Crystal record: FrZnI3 (Cmc21)

The starting structure is a guess, made by putting other elements into another crystal's structure, with its cell estimated from like compounds, by learned potentials and a fit to DFT's volumes.

The geometry is from r2SCAN (VASP, 450 eV cutoff) under symmetry constraints. Single-point runs followed with the hybrid HSE06 (VASP). Values from PBEsol (VASP) follow a separate relaxation.

Computing times, on virtual CPUs of a shared AMD EPYC server
Method | k-points | One run
r2SCAN (VASP) | 3×3×4 | 3.8 min on 6 CPUs
PBEsol (VASP) | 3×3×4 | 4.2 min on 1 CPU
mBEEF (VASP) | 3×3×4 | 13 min on 2 CPUs
HSE06 (VASP) | 2×2×2 | 2.9 min on 12 CPUs
One run is the wall time to compute the 10-atom cell from scratch, at fixed geometry with those k-points, plus any analysis of its bands, orbitals and charges, which differs between methods.

Spin-orbit coupling is left out of the properties listed below, though the crystal holds I. The formation energy's elemental references include the I2 molecule.

{"space_group": "Cmc21 (No. 36)", "abc_angstrom": [8.513, 15.092, 7.064], "angles": [90, 90, 90], "sites": [["Zn", "4a", 0, 0.5727, 0.1171], ["I", "4a", 0, 0.5934, 0.4964], ["I", "8b", 0.2387, 0.1434, 0.0078], ["Fr", "4a", 0, 0.13, 0.5017]]}

Zn has 4 I at 2.58 to 2.70 Å.

Property | r2SCAN | HSE06 | PBEsol
Band gap (eV) | 3.61 | 4.11 | 2.93
Formation energy (eV/atom) | −1.295 | n/a | −1.142
Volume per atom (Å³) | 45.38 | n/a | 42.54
Bulk modulus (GPa) | n/a | n/a | 8
Harmonic-mean electron mass (m_e) | 0.346 | n/a | 0.285
Harmonic-mean hole mass (m_e) | n/a | n/a | 0.66

In r2SCAN the gap is direct; the valence edge is mainly I p; the conduction edge is mainly Zn s, I s and I p. mBEEF in the program VASP disagrees on the harmonic-mean hole mass, giving 0.91 m_e.

At 0 K, PBEsol finds a vibration that is very soft or unstable.